Relaxed structures: amorphous SiO2/HfO2 with an oxide layer of 75% Y and 25% Ag

Each slab has the added oxide between SiO2 below and HfO2 above. Learned potentials melted, quenched and relaxed it. DFT then relaxed only its middle, for up to 12 steps.

A slab (Ag2Hf24O106Si24Y6), relaxed in r2SCAN:
162
Lattice="10.5 0 0 0 10.5 0 0 0 29" pbc="T T F"
O 1.528 5.65 5.229
O 10.086 7.745 5.328
O 2.357 2.89 5.43
O 7.409 8.107 5.417
O 4.692 8.739 5.37
O 2.846 0.21 5.478
O 0.362 1.265 5.504
O 2.122 8.178 5.849
O 3.949 4.829 5.854
Si 0.961 7.053 5.91
O 8.904 10.155 5.898
Si 1.901 1.433 5.992
Si 2.369 4.428 5.984
Si 8.849 8.543 6.05
O 8.444 2.309 6.13
O 6.804 4.389 6.143
Si 3.306 9.261 6.076
Si 5.981 8.136 6.18
Si 9.491 1.085 6.35
Si 5.364 5.053 6.624
O 5.612 6.641 6.663
Si 8.04 3.655 6.953
O 9.398 4.539 7.205
O 1.598 4.3 7.439
O 0.579 6.617 7.428
O 6.166 9.104 7.488
O 1.927 1.31 7.625
O 8.875 8.168 7.624
O 3.611 9.394 7.676
O 9.86 1.13 7.937
Si 0.256 5.11 7.943
O 5.057 4.369 8.055
O 7.438 3.297 8.43
Si 4.966 9.235 8.567
Si 0.757 1.27 8.742
Si 6.107 3.858 9.182
Si 8.686 8.281 9.218
O 10.484 5.169 9.489
O 4.903 7.815 9.455
O 5.059 10.461 9.64
O 0.867 2.582 9.7
O 7.457 7.33 9.659
O 0.95 0.015 9.8
O 8.332 9.764 9.809
O 10.05 7.796 9.906
O 5.638 2.59 10.034
O 6.188 5.2 10.084
O 3.216 1.752 10.281
Si 6.067 6.811 10.252
Si 4.742 1.343 10.491
Si 0.239 6.434 10.472
O 1.781 6.66 10.714
Si 1.943 2.549 10.946
Si 8.351 10.034 11.416
Si 0.897 10.464 11.449
Y 3.318 7.824 11.506
O 2.308 3.852 11.744
O 9.818 5.983 11.706
O 5.506 7.033 11.742
O 7.514 0.855 11.85
O 9.861 10.315 11.923
O 1.343 1.442 12.016
O 4.993 1.119 12.095
O 7.787 8.786 12.245
O 1.794 9.35 12.168
Si 6.384 1.103 12.987
O 4.193 9.062 13.13
Si 9.709 5.927 13.273
Y 6.13 8.254 13.52
O 6.661 2.562 13.644
Y 2.546 4.838 13.65
O 8.162 5.555 13.631
O 2.671 6.969 13.555
Ag 3.205 1.607 13.939
O 0.323 4.968 13.987
O 10.126 7.302 14.047
Ag 9 9.232 14.149
O 6.296 0.022 14.198
O 4.321 3.654 14.205
Hf 2.608 8.943 14.326
Si 5.772 3.279 14.798
O 1.747 0.247 14.925
Si 7.646 5.823 15.168
O 6.844 7.2 15.259
O 6.541 4.598 15.446
Y 10.432 1.29 15.592
Hf 0.53 6.392 15.668
O 2.016 5.013 15.95
O 3.869 9.269 15.88
O 1.526 8.126 15.993
O 5.599 2.361 16.123
O 9.011 5.768 16.081
O 9.35 10.017 16.05
Y 5.565 0.146 16.447
O 9.579 3.067 16.376
Hf 2.308 9.62 17.381
O 3.773 0.599 17.667
O 0.525 0.705 17.659
Y 5.5 4.279 17.701
O 0.376 5.96 17.725
O 7.414 0.195 17.819
Hf 9.358 4.312 17.825
O 3.981 5.908 17.773
Hf 2.256 4.822 17.973
O 7.47 5.139 18.046
Hf 9.306 9.732 17.994
O 3.474 3.331 18.417
O 0.626 8.802 18.472
O 0.753 3.56 18.646
O 8.828 7.955 18.78
O 3.16 8.637 18.782
O 5.948 7.92 18.864
O 5.881 2.66 19.002
O 8.877 2.752 19.091
Hf 4.216 7.115 19.347
Hf 7.337 1.422 19.405
Hf 4.03 1.605 19.355
Hf 0.331 1.775 19.387
Hf 7.356 6.643 19.377
Hf 0.257 7.079 19.413
O 2.099 5.991 19.747
O 9.264 0.329 19.82
O 2.135 0.869 19.873
O 5.63 5.574 19.933
O 9.28 5.693 19.898
O 5.604 0.382 19.965
O 0.414 1.664 21.523
O 3.915 1.663 21.525
O 7.417 1.666 21.525
O 0.417 6.913 21.523
O 3.916 6.913 21.52
O 7.415 6.915 21.523
O 0.42 4.387 21.719
O 3.918 4.386 21.72
O 7.418 4.388 21.718
O 0.422 9.638 21.721
O 3.918 9.637 21.721
O 7.418 9.639 21.719
Hf 2.171 0.252 22.01
Hf 5.668 0.252 22.01
Hf 9.17 0.252 22.008
Hf 2.169 5.501 22.007
Hf 5.668 5.502 22.006
Hf 9.169 5.502 22.005
Hf 0.418 2.915 23.108
Hf 3.918 2.916 23.11
Hf 7.419 2.916 23.108
Hf 0.419 8.165 23.107
Hf 3.918 8.164 23.107
Hf 7.417 8.166 23.107
O 2.166 1.624 23.48
O 5.668 1.623 23.48
O 9.169 1.62 23.48
O 2.169 4.065 23.537
O 5.669 4.064 23.534
O 9.168 4.061 23.53
O 2.17 6.873 23.477
O 5.666 6.872 23.477
O 9.167 6.87 23.477
O 2.169 9.314 23.539
O 5.668 9.313 23.535
O 9.169 9.31 23.531

A slab (Ag2Hf24O106Si24Y6), relaxed in r2SCAN:
162
Lattice="10.5 0 0 0 10.5 0 0 0 29" pbc="T T F"
O 2.196 9.582 5.182
O 3.457 1.497 5.321
O 4.907 9.695 5.34
O 2.229 6.995 5.467
O 3.56 4.339 5.564
O 10.252 8.343 5.697
Si 3.481 10.419 5.752
Si 1.383 8.343 5.901
O 7.583 8.795 5.952
Si 2.72 5.62 6.231
Si 3.714 2.834 6.251
Si 6.082 9.27 6.417
O 9.355 0.16 6.537
O 10.402 2.577 6.462
O 1.267 4.969 6.551
Si 9.071 9.065 6.608
O 5.261 2.635 6.771
O 6.335 0.138 7.232
Si 0.986 3.529 7.225
Si 9.438 1.567 7.318
O 2.467 2.821 7.348
O 5.471 8.047 7.281
O 3.37 10.364 7.392
O 7.912 2.169 7.471
O 3.667 6.087 7.477
O 1.453 8.596 7.507
Si 6.341 1.71 7.587
O 9.073 8.654 8.196
Si 4.519 7.212 8.289
Si 2.511 9.425 8.41
O 0.241 3.894 8.599
O 10.253 1.353 8.712
O 9.43 6.233 8.937
O 3.45 8.221 9
O 5.989 1.734 9.157
Si 8.697 7.622 9.335
O 7.09 7.521 9.41
O 5.092 6.21 9.467
O 1.833 10.362 9.492
Ag 4.036 4.017 9.632
Si 10.206 4.985 9.686
Si 0.646 0.871 9.97
O 0.911 5.716 10.519
Si 6.252 6.718 10.526
Si 5.911 1.194 10.702
O 1.335 2.134 10.751
O 9.218 4.255 10.755
O 8.989 8.263 10.753
O 5.214 10.185 10.786
O 10.213 0.044 10.965
O 4.743 2.246 11.173
O 7.189 5.707 11.307
O 7.206 1.215 11.603
O 5.445 7.627 11.621
Si 9.934 9.143 11.727
O 0.748 8.159 11.801
O 4.551 4.73 11.931
Si 0.667 6.524 11.942
Si 8.511 5.031 12.036
Si 5.101 9.188 12.057
Si 1.601 2.088 12.383
O 9.638 6.171 12.419
Si 4.535 3.214 12.462
O 1.953 0.509 12.586
O 3.549 8.902 12.6
O 2.983 2.824 12.925
O 1.74 6.085 13.017
O 9.216 9.47 13.1
O 0.406 2.664 13.229
Y 3.796 6.326 13.191
O 5.944 9.63 13.335
O 8.071 4.324 13.375
Si 2.672 9.954 13.542
Y 7.875 0.598 13.604
O 5.483 2.79 13.691
O 3.782 0.194 14.517
O 1.615 9.254 14.511
Ag 10.201 7.51 14.681
O 3.866 4.674 14.792
O 4.595 7.399 14.964
O 8.516 2.286 15.155
Y 10.324 3.439 15.166
Y 6.93 3.786 15.236
Y 3.757 2.365 15.254
Hf 5.103 9.244 15.415
O 7.187 9.887 15.413
O 9.846 9.905 15.821
O 1.668 1.743 15.904
O 9.96 5.552 15.853
O 5.633 2.356 16.282
Hf 1.329 10.175 16.321
Hf 4.064 5.759 16.398
Si 8.397 9.595 16.463
O 6.132 5.589 16.672
O 2.354 6.705 16.694
O 3.149 9.384 16.821
O 8.316 8.088 17.126
O 5.694 8.726 17.175
O 0.085 3.243 17.501
O 3.384 4.144 17.606
O 8.253 0.163 17.694
Y 10.216 6.543 17.674
O 3.633 1.521 17.769
O 0.761 8.632 17.782
O 7.514 3.016 17.991
Hf 6.562 7.183 17.99
Hf 1.959 2.527 18.055
O 0.778 0.8 18.249
Hf 2.784 7.938 18.249
Hf 5.431 2.219 18.268
Hf 9.243 1.962 18.376
O 4.459 6.562 18.501
O 8.181 5.972 18.694
O 1.921 6.182 19.229
O 6.155 0.805 19.342
Hf 7.565 4.346 19.527
Hf 3.408 5.001 19.559
Hf 0.331 9.736 19.569
Hf 7.53 9.91 19.571
O 5.554 3.762 19.695
O 6.359 8.262 19.723
O 9.258 0.655 19.908
O 2.333 3.272 19.876
O 9.159 3.295 19.944
O 9.262 8.557 19.897
O 2.143 8.833 19.949
O 0.477 4.561 21.626
O 3.976 4.56 21.627
O 7.478 4.562 21.626
O 0.477 9.81 21.608
O 3.973 9.809 21.608
O 7.476 9.809 21.61
O 0.478 2.038 21.817
O 3.981 2.036 21.816
O 7.48 2.038 21.818
O 0.477 7.283 21.809
O 3.978 7.284 21.811
O 7.478 7.283 21.81
Hf 2.23 3.152 22.113
Hf 5.729 3.152 22.113
Hf 9.229 3.154 22.112
Hf 2.228 8.401 22.093
Hf 5.728 8.4 22.092
Hf 9.228 8.399 22.093
Hf 0.479 0.563 23.196
Hf 3.979 0.562 23.196
Hf 7.48 0.563 23.197
Hf 0.478 5.819 23.206
Hf 3.978 5.821 23.206
Hf 7.477 5.82 23.207
O 2.229 1.714 23.632
O 5.731 1.713 23.635
O 9.229 1.712 23.634
O 2.226 4.528 23.581
O 5.728 4.528 23.581
O 9.226 4.528 23.582
O 2.227 6.97 23.626
O 5.728 6.97 23.628
O 9.227 6.969 23.628
O 2.229 9.775 23.561
O 5.727 9.775 23.559
O 9.231 9.773 23.561

A slab (Ag2Hf24O106Si24Y6), relaxed in r2SCAN:
162
Lattice="10.5 0 0 0 10.5 0 0 0 29" pbc="T T F"
O 2.8 1.732 5.178
O 3.78 4.45 5.272
O 2.109 9.531 5.411
O 5.702 6.305 5.527
O 2.849 6.98 5.604
Si 4.111 5.93 5.922
Si 3.501 2.99 5.961
O 8.087 7.658 5.997
Si 2.239 0.499 6.109
O 0.204 7.961 6.309
Si 1.842 8.138 6.253
O 8.111 5.045 6.399
Si 7.133 6.383 6.399
O 0.777 1.049 6.536
O 4.866 2.257 6.451
O 9.102 10.183 6.514
O 8.94 2.442 6.824
Si 9.228 8.556 6.766
Si 9.775 1.052 7.123
O 2.535 3.349 7.225
O 3.264 0.193 7.39
Si 8.142 3.76 7.425
O 4.159 5.885 7.546
O 6.579 3.515 7.702
O 2.259 8.384 7.821
Si 5.511 2.351 7.925
O 6.653 6.576 7.941
O 4.837 8.443 7.955
Si 3.508 9.333 8.284
Si 5.133 6.892 8.389
O 8.918 8.432 8.357
O 6.283 1.079 8.571
O 9.939 0.973 8.743
Si 2.794 3.078 8.794
O 8.663 4.085 8.935
O 4.367 2.756 8.994
O 1.786 1.942 9.37
O 2.575 4.517 9.587
Si 9.224 9.125 9.803
O 4.66 6.472 9.881
O 3.281 9.558 9.853
Si 6.941 0.835 10.008
Si 0.509 1.127 10.084
O 8.039 10.182 10.103
O 0.203 9.79 10.164
Si 8.727 3.314 10.354
O 7.521 2.263 10.53
Si 3.338 5.68 10.475
Ag 0.182 5.946 10.697
O 10.099 2.501 10.78
O 5.715 0.392 10.921
O 2.243 6.776 10.943
O 9.024 7.91 10.893
O 8.597 4.609 11.323
Y 2.095 9.019 11.568
O 1.172 0.885 11.661
O 3.975 4.875 11.741
Si 5.308 0.844 12.384
O 4.746 2.349 12.387
Si 9.249 7.962 12.533
Si 3.892 3.67 12.784
O 0.319 8.141 12.773
O 4.216 10.232 12.849
Si 8.633 4.869 12.942
Hf 0.501 2.296 13.015
O 2.376 3.165 13.102
O 8.724 6.507 13.108
O 8.252 9.139 13.115
O 6.624 0.768 13.318
O 10.033 4.126 13.364
O 9.262 1.188 13.507
O 7.302 4.359 13.655
Si 8.054 0.138 13.753
O 3.005 8.29 13.846
Ag 0.829 6.129 13.979
O 4.423 4.224 14.217
Si 3.95 9.525 14.33
O 0.885 1.962 14.951
O 5.189 8.767 15.117
Y 3.642 6.566 15.214
O 3.495 0.256 15.272
Hf 6.376 3.872 15.374
O 7.965 10.482 15.375
Y 2.97 2.736 15.474
O 9.398 8.085 15.5
O 2.246 4.871 15.809
Y 9.449 1.619 15.936
Y 7.249 8.367 15.927
O 5.229 2.381 16.004
O 8.129 3.213 16.048
O 5.634 5.684 16.032
O 1.483 7.228 16.112
Si 0.097 7.944 16.507
Y 4.917 0.402 17.056
O 3.672 6.865 17.486
O 0.314 9.223 17.545
O 2.891 1.754 17.564
Hf 1.808 5.553 17.69
O 10.073 6.869 17.668
O 6.607 9.503 17.651
O 7.251 6.924 17.804
O 0.032 4.392 17.912
O 10.385 1.488 17.995
O 6.893 4.328 17.992
O 3.56 4.363 17.983
O 3.288 9.627 17.951
Hf 5.236 5.632 18.068
Hf 1.613 0.256 18.294
Hf 8.708 5.439 18.318
O 5.271 1.744 18.944
O 1.728 6.975 19.221
Hf 3.428 2.816 19.306
Hf 3.487 8.159 19.287
Hf 6.856 8.396 19.316
Hf 0.167 2.944 19.371
Hf 6.7 2.976 19.442
Hf 10.382 8.044 19.442
O 5.234 6.984 19.512
O 8.715 3.729 19.732
O 1.768 1.622 19.795
O 1.776 4.162 19.781
O 8.723 9.262 19.806
O 5.202 4.176 19.892
O 8.942 6.536 19.871
O 1.566 9.425 19.879
O 5.177 9.425 19.918
O 3.46 2.962 21.508
O 6.96 2.961 21.51
O 10.46 2.963 21.512
O 3.461 8.21 21.509
O 6.96 8.211 21.509
O 10.459 8.212 21.508
O 3.461 0.238 21.704
O 6.961 0.238 21.706
O 10.46 0.239 21.706
O 3.461 5.489 21.706
O 6.962 5.488 21.706
O 10.462 5.49 21.702
Hf 1.71 4.376 21.994
Hf 5.21 4.376 21.994
Hf 8.711 4.375 21.993
Hf 1.709 9.626 21.991
Hf 5.211 9.625 21.993
Hf 8.709 9.627 21.993
Hf 3.461 1.712 23.092
Hf 6.96 1.713 23.094
Hf 10.461 1.712 23.094
Hf 3.461 6.962 23.093
Hf 6.962 6.96 23.093
Hf 10.461 6.961 23.092
O 1.71 0.565 23.516
O 5.21 0.566 23.518
O 8.711 0.567 23.518
O 1.714 3.006 23.466
O 5.207 3.006 23.467
O 8.707 3.008 23.468
O 1.709 5.815 23.518
O 5.211 5.816 23.518
O 8.713 5.815 23.518
O 1.709 8.256 23.464
O 5.21 8.256 23.466
O 8.709 8.256 23.466

A slab (Ag2Hf24O106Si24Y6), relaxed in r2SCAN:
162
Lattice="10.5 0 0 0 10.5 0 0 0 29" pbc="T T F"
O 2.996 5.014 5.056
O 5.246 6.572 5.397
O 5.366 3.873 5.457
Si 4.455 5.193 5.759
O 0.257 4.085 6.021
O 7.318 8.254 5.992
Si 1.819 4.564 6.124
O 7.016 1.911 6.196
O 10.146 8.079 6.346
Si 5.887 7.631 6.482
O 3.101 0.407 6.578
O 2.465 3.141 6.645
Si 5.922 2.995 6.717
O 4.772 8.794 6.735
O 1.563 6.036 6.787
Si 8.675 8.676 6.83
O 8.685 10.321 6.878
Si 8.118 1.306 7.23
Si 0.922 7.451 7.226
O 2.119 8.527 7.164
Si 3.167 1.871 7.325
O 9.255 2.443 7.341
Si 3.418 9.474 7.311
O 4.248 5.209 7.417
O 4.739 2.2 7.474
Si 10.026 3.853 7.474
O 6.521 4.073 7.808
O 9.201 5.213 7.875
O 6.17 6.789 7.855
Ag 0.472 10.41 8.017
Si 5.619 5.339 8.328
O 8.483 7.932 8.255
O 7.323 1.287 8.645
O 0.644 3.569 8.628
O 0.328 7.123 8.72
O 2.486 1.594 8.781
Si 9.276 6.598 8.774
O 3.622 9.763 8.913
O 5.981 9.618 9.587
O 5.15 5.213 9.848
O 0.209 0.966 9.897
Si 6.955 0.383 9.995
Si 1.288 4.197 10.034
O 2.432 5.359 9.981
O 4.084 7.528 9.997
Si 4.527 9.085 10.085
Si 1.708 1.466 10.193
O 8.728 6.442 10.256
Si 3.87 5.995 10.568
O 1.906 2.943 10.828
O 10.403 4.58 10.774
Ag 10.255 9.524 10.822
O 8.048 10.164 10.906
O 6.227 1.478 10.982
O 2.387 0.419 11.174
O 8.165 3.088 11.706
O 4.44 9.564 11.662
Si 8.583 6.745 11.853
Si 9.474 4.01 11.974
O 4.013 5.929 12.134
O 7.029 7.05 12.141
Si 6.957 2.139 12.286
O 9.445 8.032 12.386
Si 3.25 10.443 12.452
O 8.952 5.375 12.67
O 10.494 3.127 12.845
Y 7.288 9.254 12.881
O 3.917 1.271 13.114
O 5.868 3.074 13.096
O 7.391 1 13.361
O 2.308 9.569 13.378
Y 5.58 6.041 13.599
Si 4.656 2.399 14.03
Y 0.335 9.166 14.147
Si 0.103 2.372 14.235
O 10.358 0.791 14.277
O 3.833 3.799 14.361
O 6.146 8 14.384
O 8.49 9.23 14.79
O 1.519 2.744 14.954
O 1.919 5.459 15.212
O 9.472 2.915 15.271
O 5.027 1.736 15.419
Si 2.554 4.022 15.359
O 6.83 5.592 15.39
Y 8.165 0.936 15.581
O 9.237 6.293 15.568
Hf 7.645 7.542 15.684
Hf 8.321 4.455 16.246
O 0.818 8.755 16.161
O 7.182 2.808 16.302
Y 0.653 6.522 16.673
O 2.768 3.559 16.917
Y 0.699 2.43 17.174
O 6.851 0.411 17.341
O 10.222 4.473 17.252
Hf 5.564 2.174 17.372
O 7.005 8.045 17.447
O 9.471 0.734 17.462
O 4.218 7.972 17.691
O 4.348 0.563 17.833
O 9.613 7.831 17.841
O 1.554 0.735 18.005
O 5.066 4.082 18.046
Hf 0.209 9.564 17.99
Hf 5.545 9.391 18.126
O 7.982 4.489 18.247
O 2.007 6.066 18.424
Hf 3.06 4.263 18.944
O 1.213 3.462 19.083
Hf 8.064 0.798 19.197
O 6.655 2.3 19.204
Hf 9.848 4.294 19.248
Hf 3.113 7.552 19.222
O 1.748 9.046 19.153
Hf 2.996 0.548 19.311
Hf 8.159 7.77 19.279
Hf 6.364 4.5 19.506
O 6.79 6.359 19.609
O 6.944 9.521 19.563
O 3.781 2.432 19.72
O 9.461 9.64 19.71
O 9.341 2.399 19.766
O 4.185 5.789 19.836
O 4.229 9.447 19.817
O 9.556 6.131 19.86
O 2.882 0.75 21.433
O 8.133 0.75 21.422
O 2.883 4.228 21.431
O 8.134 4.227 21.423
O 2.896 7.738 21.428
O 8.147 7.738 21.418
O 0.163 0.74 21.628
O 5.411 0.74 21.628
O 0.164 4.233 21.629
O 5.412 4.234 21.627
O 0.174 7.737 21.619
O 5.422 7.738 21.616
Hf 4.295 2.487 21.919
Hf 9.547 2.486 21.912
Hf 4.307 5.986 21.91
Hf 9.56 5.985 21.905
Hf 4.307 9.488 21.912
Hf 9.559 9.487 21.904
Hf 1.637 0.738 23.019
Hf 6.89 0.739 23.011
Hf 1.639 4.233 23.018
Hf 6.89 4.233 23.011
Hf 1.645 7.735 23.012
Hf 6.897 7.736 23.003
O 0.489 2.486 23.442
O 2.933 2.489 23.4
O 5.742 2.488 23.44
O 8.184 2.488 23.391
O 0.5 5.989 23.436
O 2.941 5.986 23.382
O 5.752 5.991 23.432
O 8.191 5.985 23.374
O 0.499 9.483 23.435
O 2.941 9.489 23.384
O 5.753 9.484 23.433
O 8.192 9.49 23.372

A slab (Ag2Hf24O106Si24Y6), relaxed in r2SCAN:
162
Lattice="10.5 0 0 0 10.5 0 0 0 29" pbc="T T F"
O 10.183 8.895 5.191
O 0.717 1.18 5.414
O 10.373 3.712 5.54
O 9.416 6.224 5.462
O 7.665 4.291 5.811
O 4.187 0.811 5.909
Si 0.645 10.102 5.886
O 5.076 3.48 5.954
Si 9.2 7.764 5.957
O 7.568 8.087 6.01
O 2.205 9.547 6.042
O 2.51 2.918 6.09
Si 9.216 4.729 6.115
Si 0.905 2.618 6.216
O 4.89 8.663 6.364
Si 3.995 2.358 6.483
O 5.842 6.102 6.521
Si 6.223 4.49 6.559
Si 3.746 9.859 6.582
Si 6.169 7.696 6.819
O 10.27 10.38 7.219
O 9.73 7.758 7.492
O 9.373 4.705 7.746
O 0.59 2.769 7.836
O 4.166 2.169 8.103
O 6.368 3.982 8.087
Si 9.988 9.17 8.233
O 3.679 10.112 8.202
O 6.127 0.39 8.384
O 6.428 7.874 8.443
Si 10.389 3.931 8.758
Si 4.596 0.791 8.865
O 0.977 9.071 8.853
O 8.571 9.499 8.91
O 1.232 4.787 9.165
Si 7.491 0.156 9.314
O 8.314 1.538 9.4
O 3.944 4.505 9.398
Si 5.562 4.363 9.485
Si 5.93 7.406 9.889
Si 2.473 4.176 10.039
O 5.999 5.828 9.983
O 9.67 3.555 10.127
O 4.466 8.143 10.051
O 2.326 2.601 10.206
O 4.283 0.51 10.429
Si 1.143 8.608 10.437
O 1.666 7.097 10.554
Si 9.19 2.095 10.65
O 6.059 3.392 10.7
O 6.958 10.393 10.819
Si 4.037 9.431 10.926
O 6.866 7.876 11.129
O 2.409 9.533 11.114
O 10.383 1.198 11.155
O 10.367 8.815 11.346
O 2.316 4.833 11.553
Y 1.892 1.296 11.685
O 8.256 2.483 11.923
Si 1.531 6.215 11.92
Si 6.596 9.285 11.949
Si 6.733 2.983 12.133
O 4.974 9.344 12.235
O 0.002 6.005 12.446
O 5.803 1.792 12.712
O 3.18 2.355 13.145
O 2.349 6.987 13.094
Y 9.33 8.056 13.085
O 7.492 9.273 13.233
O 6.968 4.067 13.326
Si 4.581 1.818 13.763
Y 9.371 4.533 13.759
Ag 5.322 5.538 13.834
O 0.275 2.865 14.211
O 8.257 6.426 14.204
O 4.355 0.333 14.341
O 9.918 10.152 14.423
O 4.895 2.816 15.012
Y 2.371 3.528 14.963
Hf 2.183 6.986 15.05
O 0.259 7.851 15.037
O 8.217 1.809 15.079
O 1.015 5.287 15.348
O 3.646 5.589 15.283
Ag 6.888 10.272 15.357
Hf 10.146 1.424 15.459
O 1.82 1.378 15.624
Hf 6.901 3.195 15.664
Si 9.876 9.055 15.655
O 2.774 8.765 15.773
O 8.643 4.412 15.859
Hf 3.273 0.08 15.959
O 8.413 8.459 15.953
O 6.242 5.049 16.231
Hf 7.887 6.353 16.166
O 10.416 10.033 16.829
O 5.046 10.414 17.1
O 2.576 3.737 17.258
O 6.494 2.354 17.377
Y 4.436 5.402 17.404
O 6.278 7.202 17.429
Y 0.832 5.254 17.524
O 2.507 6.726 17.547
O 9.846 1.911 17.566
O 9.484 6.462 17.564
O 2.934 0.825 18.084
Si 4.355 0.111 18.529
Hf 9.949 0.068 18.711
O 8.515 9.156 18.937
Hf 2.557 2.701 18.988
O 4.446 3.687 19.067
O 0.792 8.97 19.093
Hf 6.27 2.786 19.231
O 0.857 3.806 19.211
Hf 9.577 7.524 19.249
Hf 2.462 7.827 19.221
Hf 6.129 7.801 19.218
O 4.218 9.117 19.18
Hf 9.523 2.912 19.34
O 7.885 3.956 19.308
O 4.523 6.606 19.583
O 4.901 1.114 19.669
O 0.8 1.257 19.737
O 8.251 1.281 19.688
O 0.95 6.491 19.7
O 7.807 6.704 19.776
O 2.724 2.459 21.358
O 6.223 2.456 21.358
O 9.73 2.461 21.359
O 2.723 7.708 21.356
O 6.227 7.705 21.354
O 9.734 7.711 21.357
O 2.721 5.181 21.554
O 6.223 5.179 21.551
O 9.724 5.182 21.551
O 2.725 10.432 21.557
O 6.224 10.429 21.551
O 9.726 10.431 21.556
Hf 0.975 1.047 21.844
Hf 4.473 1.045 21.843
Hf 7.973 1.043 21.843
Hf 0.973 6.298 21.84
Hf 4.471 6.293 21.836
Hf 7.972 6.294 21.838
Hf 2.72 3.708 22.943
Hf 6.221 3.707 22.942
Hf 9.724 3.71 22.943
Hf 2.724 8.957 22.943
Hf 6.224 8.955 22.941
Hf 9.727 8.959 22.945
O 0.974 2.417 23.316
O 4.472 2.412 23.316
O 7.97 2.412 23.314
O 0.974 7.665 23.317
O 4.475 7.66 23.309
O 7.975 7.662 23.31
O 0.97 4.859 23.369
O 4.472 4.853 23.364
O 7.972 4.854 23.365
O 0.976 10.107 23.373
O 4.476 10.102 23.368
O 7.972 10.104 23.368

A slab (Ag2Hf24O106Si24Y6), relaxed in r2SCAN:
162
Lattice="10.5 0 0 0 10.5 0 0 0 29" pbc="T T F"
O 1.71 0.561 5.193
O 2.025 3.406 5.321
O 8.828 3.955 5.632
O 2.77 6.049 5.583
O 9.518 6.581 5.573
O 4.935 7.755 5.696
O 2.35 8.626 5.701
O 10.242 9.147 5.667
Si 1.447 2 5.914
O 10.325 1.927 6.037
Si 1.227 9.735 6.036
O 7.623 1.511 6.142
Si 3.375 7.465 6.151
O 7.717 8.217 6.248
Si 2.111 4.739 6.297
Si 8.882 2.516 6.409
Si 9.522 5.212 6.416
Si 9.323 7.994 6.355
Si 6.15 8.318 6.667
O 0.576 4.932 6.795
O 5.924 9.937 6.76
Si 6.875 0.625 7.308
O 2.175 1.933 7.371
O 3.033 4.495 7.592
O 1.116 10.161 7.626
O 8.635 5.38 7.783
O 3.365 7.484 7.777
O 9.944 7.774 7.861
O 8.842 2.826 8.007
O 5.944 7.46 8.047
O 8.086 10.448 8.153
O 5.98 1.523 8.3
Si 1.67 0.915 8.524
Si 8.258 4.146 8.758
Si 4.543 7.228 8.866
O 6.67 3.954 8.982
Si 3.414 4.431 9.12
O 0.681 1.906 9.44
Si 5.773 2.692 9.356
O 4.231 3.084 9.402
Si 10.379 7.836 9.428
O 4.294 5.727 9.462
O 2.824 0.511 9.602
Si 8.178 9.998 9.785
O 1.372 8.308 9.896
O 2.074 4.192 9.971
O 9.324 8.906 9.969
O 10.332 6.349 10.128
O 4.599 8.155 10.169
O 8.677 4.436 10.255
O 6.836 9.315 10.353
Si 1.24 2.951 10.583
O 8.55 0.72 10.804
O 6.187 2.312 10.842
Si 9.81 5.186 11.097
Si 5.965 8.15 11.108
Si 2.884 0.674 11.239
O 6.624 6.699 11.317
O 0.249 3.872 11.515
Si 1.65 8.399 11.534
O 1.99 1.992 11.645
O 4.295 0.96 11.935
O 2.367 9.82 11.889
O 2.53 7.243 12.245
O 0.211 8.431 12.243
Si 8.251 1.325 12.29
Si 5.573 1.857 12.275
O 8.299 2.935 12.317
O 9.241 5.645 12.534
Y 6.951 4.907 12.631
O 5.451 8.646 12.58
O 6.758 0.885 12.832
O 5.365 3.234 13.107
O 9.349 0.924 13.449
Y 4.063 7.464 13.723
Y 9.791 3.378 13.839
Y 10.387 7.192 13.82
Ag 7.205 8.716 13.766
O 5.292 5.688 13.999
O 0.595 5.092 14.512
O 7.905 4.15 14.626
O 9.055 8.541 14.855
Hf 4.805 4.004 15.104
O 1.959 7.2 15.116
Hf 9.415 0.053 15.333
O 4.711 2.003 15.399
O 4.201 9.355 15.381
O 0.846 9.996 15.363
O 7.358 0.059 15.492
O 3.014 4.717 15.556
Si 1.666 5.611 15.617
O 9.804 2.173 15.864
Hf 5.591 0.395 16.153
Hf 2.419 9.134 16.197
Ag 7.825 7.692 16.422
Y 7.955 3.445 16.609
O 5.729 4.58 16.812
O 0.903 5.548 17.043
O 6.492 1.92 17.254
O 8.243 5.43 17.406
O 2.491 0.27 17.509
O 9.746 0.04 17.595
O 2.756 7.777 17.575
Y 0.582 1.68 17.663
O 6.439 7.391 18.123
O 9.77 7.821 18.204
O 5.856 10.209 18.171
Hf 9.979 5.925 18.395
O 9.854 3.465 18.549
Hf 6.293 5.445 18.531
O 6.851 3.546 19.143
Hf 6.209 1.57 19.154
Hf 9.879 9.449 19.306
Hf 2.739 7.145 19.396
Hf 2.757 10.31 19.439
Hf 6.142 8.694 19.503
O 1.379 8.812 19.634
O 4.548 6.027 19.692
O 4.085 8.795 19.748
O 0.915 0.818 19.77
O 1.027 6.033 19.83
O 4.385 1.047 19.909
O 8.062 1.411 19.901
O 8.177 5.538 19.903
O 7.994 9.223 19.897
Hf 8.683 3.45 20.049
O 2.721 2.256 21.52
O 6.221 2.263 21.525
O 9.715 2.259 21.514
O 2.729 7.504 21.515
O 6.236 7.511 21.519
O 9.72 7.505 21.51
O 2.726 4.977 21.716
O 6.225 4.983 21.722
O 9.725 4.977 21.712
O 2.728 10.228 21.707
O 6.226 10.232 21.715
O 9.722 10.232 21.704
Hf 0.974 0.844 21.993
Hf 4.476 0.847 22.006
Hf 7.974 0.851 21.999
Hf 0.975 6.09 21.997
Hf 4.476 6.095 22.004
Hf 7.978 6.098 22.001
Hf 2.722 3.506 23.108
Hf 6.223 3.513 23.112
Hf 9.721 3.507 23.104
Hf 2.727 8.758 23.098
Hf 6.231 8.76 23.104
Hf 9.726 8.759 23.094
O 0.966 2.21 23.469
O 4.469 2.213 23.482
O 7.974 2.217 23.477
O 0.973 4.653 23.531
O 4.47 4.656 23.536
O 7.975 4.661 23.533
O 0.975 7.462 23.463
O 4.481 7.463 23.474
O 7.986 7.467 23.476
O 0.977 9.904 23.518
O 4.476 9.904 23.528
O 7.979 9.91 23.526
